Relaxed surfaces of Mg2Sn2As3P (C2)

Miller indices refer to the conventional cell with roughly a = 13.4 Å, b = 6.1 Å, c = 6.1 Å, beta = 116.8°. A slab's termination, or an adsorbate's site, needn't be the most stable one. Unless it was free, the lattice is the bulk crystal's, which may come from another functional.

A (100) slab with H added as an adsorbate (12 As, 1 H, 8 Mg, 4 P and 8 Sn atoms, net moment 1 μB), relaxed in r2SCAN+rVV10 with the first 18 atoms held:
33
Lattice="6.0438 0 0 0 12.0089 0 0 0 26.0879" pbc="T T F"
As 1.039 9.723 5.817
As 5.219 11.32 5.84
Sn 3.129 10.501 7.34
Mg 5.823 1.143 7.569
Sn 2.359 3.65 7.582
Mg 0.325 7.996 7.592
As 1.675 5.975 8.621
P 4.524 2.975 8.784
As 1.705 0.082 8.923
P 4.484 8.973 8.906
Mg 6.03 4.539 10.125
Sn 3.144 7.397 10.304
Mg 0.011 10.508 10.252
Sn 3.176 1.563 10.436
As 1.575 3.172 11.749
As 1.631 9.009 11.691
As 4.597 5.859 11.839
As 4.653 0.022 11.897
Sn 0.213 7.413 13.152
Sn 0.094 1.661 13.292
Mg 3.014 10.544 13.287
Mg 3.015 4.497 13.472
As 4.724 8.956 14.559
P 1.481 0.073 14.693
P 1.463 5.994 14.822
As 4.635 3.047 14.932
Mg 3.393 1.042 15.972
Mg 3.331 7.269 15.957
Sn 0.112 10.485 16.104
Sn 5.589 5.152 16.329
As 2.458 9.528 17.282
As 4.168 11.262 17.729
H 1.954 9.474 18.708

A (100) slab with H added as an adsorbate (12 As, 1 H, 8 Mg, 4 P and 8 Sn atoms, net moment 1 μB), relaxed in r2SCAN+rVV10 with the first 18 atoms held:
33
Lattice="6.0438 0 0 0 12.0089 0 0 0 26.0879" pbc="T T F"
As 1.039 9.723 5.817
As 5.219 11.32 5.84
Sn 3.129 10.501 7.34
Mg 5.823 1.143 7.569
Sn 2.359 3.65 7.582
Mg 0.325 7.996 7.592
As 1.675 5.975 8.621
P 4.524 2.975 8.784
As 1.705 0.082 8.923
P 4.484 8.973 8.906
Mg 6.03 4.539 10.125
Sn 3.144 7.397 10.304
Mg 0.011 10.508 10.252
Sn 3.176 1.563 10.436
As 1.575 3.172 11.749
As 1.631 9.009 11.691
As 4.597 5.859 11.839
As 4.653 0.022 11.897
Sn 0.202 7.436 13.158
Sn 0.096 1.657 13.295
Mg 3.009 10.548 13.307
Mg 3.003 4.49 13.452
As 4.73 8.985 14.579
P 1.485 0.083 14.696
P 1.494 6.028 14.8
As 4.613 3.055 14.902
Mg 3.396 1.053 15.97
Mg 3.418 7.203 15.978
Sn 0.183 10.463 16.149
Sn 5.596 5.168 16.239
As 2.527 9.48 17.231
H 0.516 4.433 17.493
As 4.12 11.213 17.678

A (100) slab with H added as an adsorbate (12 As, 1 H, 8 Mg, 4 P and 8 Sn atoms, net moment 1 μB), relaxed in r2SCAN+rVV10 with the first 18 atoms held:
33
Lattice="6.0438 0 0 0 12.0089 0 0 0 26.0879" pbc="T T F"
As 1.039 9.723 5.817
As 5.219 11.32 5.84
Sn 3.129 10.501 7.34
Mg 5.823 1.143 7.569
Sn 2.359 3.65 7.582
Mg 0.325 7.996 7.592
As 1.675 5.975 8.621
P 4.524 2.975 8.784
As 1.705 0.082 8.923
P 4.484 8.973 8.906
Mg 6.03 4.539 10.125
Sn 3.144 7.397 10.304
Mg 0.011 10.508 10.252
Sn 3.176 1.563 10.436
As 1.575 3.172 11.749
As 1.631 9.009 11.691
As 4.597 5.859 11.839
As 4.653 0.022 11.897
Sn 0.186 7.406 13.191
Sn 0.057 1.662 13.254
Mg 3.041 10.562 13.319
Mg 3.051 4.55 13.453
P 1.46 0.116 14.638
As 4.743 8.977 14.645
P 1.565 6.042 14.824
As 4.709 3.119 14.882
Mg 2.787 7.923 15.912
Mg 2.804 1.763 15.991
Sn 0.04 10.647 16.147
H 1.623 3.225 16.517
Sn 0.226 4.535 16.544
As 3.744 11.564 17.283
As 2.15 9.819 17.624

A (100) slab with H added as an adsorbate (12 As, 1 H, 8 Mg, 4 P and 8 Sn atoms, net moment 1 μB), relaxed in r2SCAN+rVV10 with the first 18 atoms held:
33
Lattice="6.0438 0 0 0 12.0089 0 0 0 26.0879" pbc="T T F"
As 1.039 9.723 5.817
As 5.219 11.32 5.84
Sn 3.129 10.501 7.34
Mg 5.823 1.143 7.569
Sn 2.359 3.65 7.582
Mg 0.325 7.996 7.592
As 1.675 5.975 8.621
P 4.524 2.975 8.784
As 1.705 0.082 8.923
P 4.484 8.973 8.906
Mg 6.03 4.539 10.125
Sn 3.144 7.397 10.304
Mg 0.011 10.508 10.252
Sn 3.176 1.563 10.436
As 1.575 3.172 11.749
As 1.631 9.009 11.691
As 4.597 5.859 11.839
As 4.653 0.022 11.897
Sn 0.24 7.401 13.152
Sn 0.083 1.667 13.291
Mg 3.008 10.54 13.297
Mg 3.014 4.493 13.47
As 4.733 8.921 14.553
P 1.431 0.059 14.689
P 1.469 5.981 14.835
As 4.615 3.038 14.929
H 2.549 9.432 15.786
Mg 3.327 1.055 15.982
Mg 3.36 7.22 15.966
Sn 6.016 10.548 16.128
Sn 5.606 5.107 16.343
As 2.298 9.521 17.3
As 4.03 11.275 17.756

A (100) slab (12 As, 8 Mg, 4 P and 8 Sn atoms), relaxed in r2SCAN+rVV10 with the first 18 atoms held:
32
Lattice="6.0438 0 0 0 12.0089 0 0 0 26.0879" pbc="T T F"
As 1.039 9.723 5.817
As 5.219 11.32 5.84
Sn 3.129 10.501 7.34
Mg 5.823 1.143 7.569
Sn 2.359 3.65 7.582
Mg 0.325 7.996 7.592
As 1.675 5.975 8.621
P 4.524 2.975 8.784
As 1.705 0.082 8.923
P 4.484 8.973 8.906
Mg 6.03 4.539 10.125
Sn 3.144 7.397 10.304
Mg 0.011 10.508 10.252
Sn 3.176 1.563 10.436
As 1.575 3.172 11.749
As 1.631 9.009 11.691
As 4.597 5.859 11.839
As 4.653 0.022 11.897
Sn 0.153 7.469 13.151
Sn 0.124 1.631 13.283
Mg 3.034 10.53 13.336
Mg 3.012 4.49 13.462
P 1.461 0.054 14.68
As 4.72 8.943 14.668
P 1.502 6.052 14.8
As 4.699 3.051 14.968
Mg 3.349 1.029 15.992
Sn 5.386 5.375 16.006
Mg 2.792 7.887 16.019
Sn 0.104 10.537 16.244
As 2.196 9.721 17.746
As 4.061 11.314 17.772

A (11-1) slab (9 As, 6 Mg, 3 P and 6 Sn atoms), relaxed in r2SCAN+rVV10 with the first 8 atoms held:
24
Lattice="7.2526 0 0 -2.2683 6.9093 0 0 0 25.0315" pbc="T T F"
P 1.809 2.554 11.42
Mg 1.733 0.017 11.457
Sn 4.201 3.373 11.452
As 4.28 5.98 11.456
Mg 0.623 3.352 13.518
As 5.406 2.529 13.6
As 0.634 5.959 13.573
Sn 3.086 6.833 13.612
P 4.202 6.118 6.913
As 1.622 2.618 7.048
Sn 1.323 0.098 7.628
Mg 3.996 3.706 7.555
Mg 3.227 6.812 9.167
As 5.437 2.506 9.327
Sn 0.633 3.409 9.336
As 0.739 6.024 9.315
As 1.833 2.535 15.716
P 4.288 5.976 15.664
Sn -0.578 6.832 15.734
Mg 4.303 3.427 15.848
Mg 5.1 0.163 17.396
Sn 0.147 3.531 17.398
As 0.461 6.038 17.99
As 5.234 2.623 18.2

A (210) slab (15 As, 10 Mg, 5 P and 10 Sn atoms), relaxed in r2SCAN+rVV10 with the first 8 atoms held:
40
Lattice="6.0045 0 0 0.0473 16.867 0 0 0 22.8351" pbc="T T F"
As 5.997 1.007 11.444
Sn 1.498 3.134 11.447
P 0.024 5.187 11.406
Mg 1.482 7.266 11.443
As 0.054 9.443 11.441
Mg 1.591 11.549 11.375
As 0.047 13.658 11.442
Sn 1.575 15.771 11.46
As 5.728 5.114 6.932
P 5.89 0.847 6.981
As 6.024 13.583 6.958
As 5.876 9.444 7.062
Mg 1.139 7.153 7.541
Mg 1.08 3.019 7.556
Sn 1.147 15.805 7.724
Sn 1.243 11.492 7.777
Mg 4.609 0.996 9.195
Sn 4.631 5.154 9.235
As 3.026 3.081 9.312
As 3.018 7.245 9.333
Sn 4.525 9.344 9.317
P 3.138 11.481 9.347
Mg 4.581 13.572 9.266
As 3.134 15.719 9.35
As 3.076 3.146 13.537
Mg 4.619 5.235 13.537
As 3.124 7.376 13.493
P 3.058 15.782 13.527
Sn 4.537 9.582 13.575
As 3.005 11.658 13.562
Mg 4.545 0.952 13.666
Sn 4.601 13.76 13.672
Sn 1.163 7.425 15.107
Sn 1.104 3.116 15.191
Mg 1.079 11.687 15.317
Mg 1.186 15.82 15.26
P 5.885 9.449 15.709
As 5.936 5.329 15.906
As 5.756 13.788 15.943
As 5.852 1.134 15.983

A (101) slab (15 As, 10 Mg, 5 P and 10 Sn atoms), relaxed in r2SCAN+rVV10:
40
Lattice="6.0438 0 0 0 16.7769 0 0 0 22.8764" pbc="T T F"
As 1.738 4.355 6.864
As 1.673 16.748 6.907
As 1.628 8.6 7.075
P 1.454 12.713 7.127
Mg 0.439 2.223 7.479
Mg 0.286 6.35 7.559
Sn 0.337 14.862 7.79
Sn 0.315 10.663 7.861
As 4.453 2.216 9.144
Sn 2.919 4.353 9.124
Mg 2.829 0.154 9.3
P 4.455 6.401 9.258
Sn 2.994 8.437 9.311
Mg 2.908 12.761 9.28
As 4.403 10.637 9.482
As 4.434 14.843 9.468
Sn 5.967 2.236 11.278
Mg 5.982 6.408 11.283
P 1.401 0.174 11.438
As 1.505 4.323 11.375
As 1.464 8.562 11.438
As 1.505 12.801 11.502
Mg 5.982 10.716 11.594
Sn 5.967 14.889 11.598
As 4.434 2.282 13.409
As 4.403 6.487 13.394
Mg 2.829 0.194 13.576
Mg 2.908 4.363 13.597
Sn 2.994 8.687 13.565
P 4.455 10.723 13.619
As 4.453 14.909 13.732
Sn 2.919 12.771 13.752
Sn 0.315 6.462 15.015
Sn 0.337 2.263 15.086
Mg 0.286 10.775 15.317
Mg 0.439 14.902 15.398
P 1.454 4.411 15.749
As 1.628 8.524 15.801
As 1.673 0.376 15.97
As 1.738 12.77 16.013

A (11-2) slab (12 As, 8 Mg, 4 P and 8 Sn atoms), relaxed in r2SCAN+rVV10 with the first 12 atoms held:
32
Lattice="7.2526 0 0 0.2499 11.2195 0 0 0 24.4923" pbc="T T F"
As 4.332 5.142 10.456
Mg 6.769 6.017 10.816
As 5.459 1.135 11.129
Mg 0.675 1.928 11.366
P 6.845 8.378 11.745
Sn 1.985 9.123 12.086
As 0.686 4.319 12.406
Sn 3.138 5.112 12.774
As 1.814 0.314 13.079
Mg 4.251 1.189 13.439
As 3.19 7.527 13.752
Mg 5.659 8.32 13.989
As 5.695 1.945 7.269
As 6.456 10.765 7.581
Sn 0.399 3.532 8.136
As 0.305 6.021 8.19
Mg 1.639 10.827 8.518
P 1.986 1.939 9.126
Mg 2.631 6.568 9.154
Sn 4.343 2.703 9.478
As 3.169 9.088 9.703
Sn 5.673 10.01 10.059
P 4.423 3.573 14.293
Sn 6.795 4.458 14.816
As 5.602 10.756 15.068
Sn 0.602 0.213 15.435
Mg 1.495 7.883 15.792
As 6.478 6.741 15.936
Mg 2.747 3.158 16.002
As 0.375 2.627 16.573
P 2.055 9.955 17.082
Sn 4.57 9.645 17.239

A (100) slab (18 As, 12 Mg, 6 P and 12 Sn atoms), relaxed in r2SCAN+rVV10:
48
Lattice="6.0438 0 0 0 12.0089 0 0 0 31.9697" pbc="T T F"
As 1.01 9.706 7.074
As 5.204 11.325 7.084
Sn 3.11 10.502 8.57
Mg 5.807 1.141 8.826
Sn 2.369 3.671 8.826
Mg 0.286 7.971 8.844
As 1.66 5.971 9.89
P 4.531 2.996 10.038
P 4.443 8.972 10.141
As 1.705 0.083 10.158
Mg 0.008 4.519 11.418
Mg 0.023 10.474 11.458
Sn 3.1 7.427 11.569
Sn 3.186 1.562 11.665
As 1.573 3.099 13.03
As 1.562 8.991 12.993
As 4.621 5.934 13.062
As 4.659 11.984 13.08
Sn 0.131 1.51 14.527
Sn 0.079 7.497 14.526
Mg 3.033 10.533 14.517
Mg 3.047 4.565 14.598
As 4.635 3.026 15.985
P 1.556 6.054 16.003
As 4.588 9.03 15.985
P 1.556 12.007 15.967
Mg 3.047 1.486 17.372
Sn 0.131 4.542 17.443
Sn 0.079 10.564 17.443
Mg 3.033 7.527 17.453
As 4.621 0.118 18.907
As 1.573 2.953 18.94
As 4.659 6.077 18.89
As 1.562 9.07 18.977
Sn 3.186 4.49 20.305
Sn 3.1 10.634 20.401
Mg 0.023 7.586 20.512
Mg 0.008 1.533 20.552
As 1.705 5.969 21.812
P 4.443 9.088 21.829
P 4.531 3.056 21.932
As 1.66 0.081 22.08
Sn 2.369 2.381 23.143
Mg 5.807 4.91 23.144
Mg 0.286 10.09 23.126
Sn 3.11 7.559 23.399
As 5.204 6.736 24.886
As 1.01 8.354 24.896

A (30-1) slab (15 As, 10 Mg, 5 P and 10 Sn atoms), relaxed in r2SCAN+rVV10:
40
Lattice="6.0438 0 0 0 16.8445 0 0 0 22.7486" pbc="T T F"
As 1.492 4.459 6.829
P 1.408 0.13 6.951
As 1.642 8.531 6.957
As 1.456 12.676 7.032
Mg 2.668 2.2 7.475
Mg 2.736 14.959 7.467
Sn 2.81 6.346 7.739
Sn 2.828 10.639 7.776
Sn 0.239 0.137 9.104
As 4.717 2.246 9.114
Mg 0.206 4.379 9.161
Mg 0.141 8.418 9.207
As 4.664 14.893 9.205
Sn 0.136 12.797 9.297
P 4.676 6.402 9.387
As 4.753 10.6 9.434
Sn 3.232 2.203 11.261
Mg 3.077 14.814 11.276
As 1.617 0.133 11.374
As 1.66 4.298 11.374
As 1.617 8.462 11.375
P 1.6 12.72 11.374
Sn 3.232 6.392 11.488
Mg 3.077 10.626 11.473
As 4.753 14.839 13.315
P 4.676 2.193 13.362
Mg 0.141 0.177 13.541
As 4.664 10.547 13.544
Sn 0.136 12.643 13.451
Mg 0.206 4.217 13.588
As 4.717 6.35 13.635
Sn 0.239 8.459 13.645
Sn 2.81 2.249 15.009
Sn 2.828 14.801 14.972
Mg 2.668 6.395 15.274
Mg 2.736 10.481 15.282
As 1.456 12.764 15.716
As 1.642 0.064 15.792
P 1.408 8.465 15.798
As 1.492 4.137 15.92

A (021) slab (12 As, 8 Mg, 4 P and 8 Sn atoms), relaxed in r2SCAN+rVV10 with the first 12 atoms held:
32
Lattice="7.2721 0 0 -0.2362 11.152 0 0 0 24.5402" pbc="T T F"
As 6.569 8.343 10.442
Mg 1.77 7.561 10.706
P 0.636 1.203 11.063
Mg 3.023 0.418 11.428
As 1.782 5.187 11.775
Sn 4.241 4.394 12.116
As 2.926 9.157 12.424
Sn 5.378 8.335 12.76
As 4.306 1.975 13.074
Mg 6.78 1.192 13.338
P 5.41 5.986 13.695
Mg 0.525 5.202 14.06
As 0.87 0.318 7.257
As 1.346 2.729 7.53
Sn 2.632 9.929 8.108
P 2.591 7.534 8.228
Mg 3.784 2.827 8.458
As 4.436 0.468 9.15
Mg 4.837 6.964 9.141
Sn 6.608 10.785 9.507
As 5.382 4.449 9.716
Sn 0.608 3.473 10.017
As 6.704 9.934 14.317
Sn 1.86 9.011 14.862
As 0.577 2.739 15.077
Sn 3.075 2.042 15.429
Mg 3.831 5.613 15.71
As 1.552 6.721 15.96
Mg 4.993 10.468 16.059
P 2.65 10.846 16.479
As 4.295 3.525 17.209
Sn 6.918 3.767 17.312

A (511) slab (18 As, 12 Mg, 6 P and 12 Sn atoms), relaxed in r2SCAN+rVV10 with the first 16 atoms held:
48
Lattice="8.5195 0 0 0.1002 14.0524 0 0 0 23.7393" pbc="T T F"
As 3.261 5.593 10.749
As 7.547 5.571 10.734
P 1.158 12.575 10.726
As 5.454 12.608 10.741
Mg 5.437 10.02 11.115
Sn 3.282 3.029 11.194
Mg 7.448 3.017 11.23
Sn 1.173 10.089 11.19
As 1.122 2.424 12.524
P 5.345 2.391 12.509
As 3.316 9.439 12.517
As 7.549 9.462 12.532
Mg 1.205 13.889 12.898
Mg 3.216 6.885 13.013
Sn 7.57 6.897 12.976
Sn 5.46 13.958 12.973
As 6.342 5.062 7.019
As 6.746 12.022 7.001
As 4.297 12.011 7.088
P 0.149 4.951 7.178
Mg 5.385 2.797 7.853
Mg 7.494 9.722 7.9
Sn 0.822 2.785 8.134
Sn 3.582 9.767 8.075
As 3.157 1.8 8.789
As 1.26 8.827 8.814
As 7.314 1.541 9.003
P 5.537 8.576 8.968
Mg 1.11 6.186 9.292
Sn 5.455 6.068 9.361
Sn 7.562 13.008 9.358
Mg 3.305 13.211 9.38
P 1.129 6.257 14.255
As 5.391 6.297 14.302
As 3.331 13.219 14.259
As 7.561 13.29 14.312
Mg 5.273 3.673 14.769
Sn 1.205 3.791 14.868
Sn 3.281 10.637 14.882
Mg 7.715 10.761 14.947
Sn 8.472 0.883 16.02
Mg 2.895 1.015 16.009
As 7.477 3.226 16.092
Mg 0.78 7.963 16.063
Sn 6.334 7.965 16.095
P 5.434 10.217 16.118
As 3.25 3.486 16.393
As 1.296 10.391 16.477

A (11-1) slab (9 As, 6 Mg, 3 P and 6 Sn atoms), relaxed in r2SCAN+rVV10 with the first 8 atoms held:
24
Lattice="7.2526 0 0 -2.2683 6.9093 0 0 0 25.0378" pbc="T T F"
Mg 3.141 6.822 11.42
As 5.421 2.52 11.475
Sn 0.62 3.394 11.514
As 0.672 5.999 11.501
Mg 1.733 0.017 13.618
P 1.809 2.554 13.581
Sn 4.201 3.373 13.614
As 4.28 5.98 13.617
As 5.267 2.63 6.863
As 0.567 6.131 7.075
Mg 0.307 3.558 7.605
Sn 5.119 0.295 7.701
Mg 4.317 3.394 9.227
P 4.315 5.958 9.298
Sn -0.55 6.828 9.332
As 1.848 2.527 9.388
As 5.43 2.527 15.748
Mg 0.686 3.264 15.781
As 0.627 5.893 15.76
Sn 3.065 6.829 15.788
Sn 1.397 0.252 17.439
Mg 3.865 3.591 17.508
P 4.167 6.099 17.928
As 1.559 2.615 18.206

A (110) slab (9 As, 6 Mg, 3 P and 6 Sn atoms), relaxed in r2SCAN+rVV10 with the first 10 atoms held:
24
Lattice="6.0045 0 0 -2.9786 6.6127 0 0 0 29.7118" pbc="T T F"
Mg 1.544 1.5 11.8
As 0 3.477 12.536
Sn 1.528 5.475 13.226
As 2.972 0.86 13.882
Sn 4.477 2.875 14.562
P 3.002 4.835 15.178
Mg 1.435 0.18 15.875
As 0.007 2.245 16.568
Mg 1.544 4.262 17.176
As 0 6.239 17.912
As 0.563 0.143 7.494
As -0.606 5.182 8.185
Sn 1.04 2.521 8.508
Sn 4.374 0.032 9.173
P 3.129 2.143 9.831
Mg -1.517 4.173 10.437
As 2.97 6.106 11.233
Sn 4.481 1.647 18.556
As 2.96 3.645 19.347
Sn -1.443 5.62 19.986
P 0.033 1.02 20.518
Mg 1.041 3.246 21.048
Mg 1.397 6.522 21.88
As -0.452 4.943 22.316
